Relaxed structures: YFeC

In YFeC, one Fe atom in 8 was replaced by Mn, Co or Zn. All runs used one cell of 24 atoms, in which the atoms and the lattice relaxed.

Mn substituting for Fe in YFeC (P42/mmc), 1 in 8, spin-polarized, relaxed in r2SCAN:
{"group": "Immm", "cell": {"a": 7.355, "b": 7.423, "c": 13.872}, "sites": [["C", "4g", 0, 0.2549, 0], ["C", "4h", 0, 0.2453, 0.5], ["C", "8m", 0.2496, 0, 0.2459], ["Fe", "2a", 0, 0, 0], ["Fe", "2c", 0, 0, 0.5], ["Fe", "2d", 0, 0.5, 0], ["Fe", "4i", 0, 0, 0.2451], ["Fe", "4j", 0, 0.5, 0.2563], ["Mn", "2b", 0, 0.5, 0.5], ["Y", "16o", 0.2481, 0.2588, 0.1255]]}

Mn substituting for Fe in YFeC (P42/mmc), 1 in 8, spin-polarized, relaxed in PBEsol:
{"group": "Immm", "cell": {"a": 7.231, "b": 7.279, "c": 13.655}, "sites": [["C", "4g", 0, 0.2484, 0], ["C", "4h", 0, 0.2502, 0.5], ["C", "8m", 0.2495, 0, 0.2519], ["Fe", "2a", 0, 0, 0], ["Fe", "2b", 0, 0.5, 0.5], ["Fe", "2c", 0, 0, 0.5], ["Fe", "4i", 0, 0, 0.249], ["Fe", "4j", 0, 0.5, 0.2446], ["Mn", "2d", 0, 0.5, 0], ["Y", "16o", 0.2482, 0.2531, 0.3745]]}

Mn substituting for Fe in YFeC (P42/mmc), 1 in 8, spin-polarized, relaxed in r2SCAN+rVV10:
{"group": "Immm", "cell": {"a": 7.337, "b": 7.406, "c": 13.812}, "sites": [["C", "4g", 0, 0.2452, 0], ["C", "4h", 0, 0.2548, 0.5], ["C", "8m", 0.2496, 0, 0.2543], ["Fe", "2a", 0, 0, 0], ["Fe", "2b", 0, 0.5, 0.5], ["Fe", "2c", 0, 0, 0.5], ["Fe", "4i", 0, 0, 0.255], ["Fe", "4j", 0, 0.5, 0.2435], ["Mn", "2d", 0, 0.5, 0], ["Y", "16o", 0.2482, 0.2588, 0.3745]]}

Mn substituting for Fe in YFeC (P42/mmc), 1 in 8, spin-polarized, relaxed in HSE06 (doubtful):
{"group": "Immm", "cell": {"a": 7.621, "b": 7.692, "c": 13.634}, "sites": [["C", "4g", 0, 0.2451, 0], ["C", "4h", 0, 0.2503, 0.5], ["C", "8m", 0.2495, 0.5, 0.2474], ["Fe", "2a", 0, 0, 0], ["Fe", "2b", 0, 0.5, 0.5], ["Fe", "2c", 0, 0, 0.5], ["Fe", "4i", 0, 0, 0.2537], ["Fe", "4j", 0, 0.5, 0.2459], ["Mn", "2d", 0, 0.5, 0], ["Y", "16o", 0.2491, 0.2556, 0.3745]]}

Co substituting for Fe in YFeC (P42/mmc), 1 in 8, spin-polarized, relaxed in PBEsol:
{"group": "Immm", "cell": {"a": 7.212, "b": 7.241, "c": 13.681}, "sites": [["C", "4e", 0.2495, 0, 0], ["C", "4f", 0.2491, 0, 0.5], ["C", "8l", 0, 0.2505, 0.2493], ["Co", "2b", 0, 0.5, 0.5], ["Fe", "2a", 0, 0, 0], ["Fe", "2c", 0, 0, 0.5], ["Fe", "2d", 0, 0.5, 0], ["Fe", "4i", 0, 0, 0.2497], ["Fe", "4j", 0, 0.5, 0.2489], ["Y", "16o", 0.2489, 0.2499, 0.3752]]}

Co substituting for Fe in YFeC (P42/mmc), 1 in 8, spin-polarized, relaxed in r2SCAN+rVV10 (doubtful):
{"group": "Immm", "cell": {"a": 7.321, "b": 7.339, "c": 13.868}, "sites": [["C", "4e", 0.2475, 0, 0], ["C", "4f", 0.2462, 0.5, 0], ["C", "8l", 0, 0.2496, 0.2521], ["Co", "2d", 0, 0.5, 0], ["Fe", "2a", 0, 0, 0], ["Fe", "2b", 0, 0.5, 0.5], ["Fe", "2c", 0, 0, 0.5], ["Fe", "4i", 0, 0, 0.2532], ["Fe", "4j", 0, 0.5, 0.2546], ["Y", "16o", 0.2447, 0.2494, 0.125]]}

Zn substituting for Fe in YFeC (P42/mmc), 1 in 8, spin-polarized, relaxed in r2SCAN:
{"group": "Immm", "cell": {"a": 7.384, "b": 7.426, "c": 13.838}, "sites": [["C", "4g", 0, 0.2458, 0], ["C", "4h", 0, 0.2535, 0.5], ["C", "8m", 0.25, 0.5, 0.246], ["Fe", "2a", 0, 0, 0], ["Fe", "2b", 0, 0.5, 0.5], ["Fe", "2c", 0, 0, 0.5], ["Fe", "4i", 0, 0, 0.2562], ["Fe", "4j", 0, 0.5, 0.2479], ["Y", "16o", 0.249, 0.2584, 0.3747], ["Zn", "2d", 0, 0.5, 0]]}

Zn substituting for Fe in YFeC (P42/mmc), 1 in 8, spin-polarized, relaxed in PBEsol:
{"group": "Immm", "cell": {"a": 7.25, "b": 7.272, "c": 13.656}, "sites": [["C", "4g", 0, 0.2414, 0], ["C", "4h", 0, 0.2505, 0.5], ["C", "8m", 0.2495, 0.5, 0.2466], ["Fe", "2a", 0, 0, 0], ["Fe", "2b", 0, 0.5, 0.5], ["Fe", "2c", 0, 0, 0.5], ["Fe", "4i", 0, 0, 0.254], ["Fe", "4j", 0, 0.5, 0.2466], ["Y", "16o", 0.247, 0.2565, 0.374], ["Zn", "2d", 0, 0.5, 0]]}

Zn substituting for Fe in YFeC (P42/mmc), 1 in 8, spin-polarized, relaxed in r2SCAN+rVV10:
{"group": "Immm", "cell": {"a": 7.361, "b": 7.43, "c": 13.796}, "sites": [["C", "4g", 0, 0.2465, 0], ["C", "4h", 0, 0.25, 0.5], ["C", "8m", 0.2499, 0, 0.2536], ["Fe", "2a", 0, 0, 0], ["Fe", "2b", 0, 0.5, 0.5], ["Fe", "2c", 0, 0, 0.5], ["Fe", "4i", 0, 0, 0.2551], ["Fe", "4j", 0, 0.5, 0.2491], ["Y", "16o", 0.2495, 0.2568, 0.3742], ["Zn", "2d", 0, 0.5, 0]]}
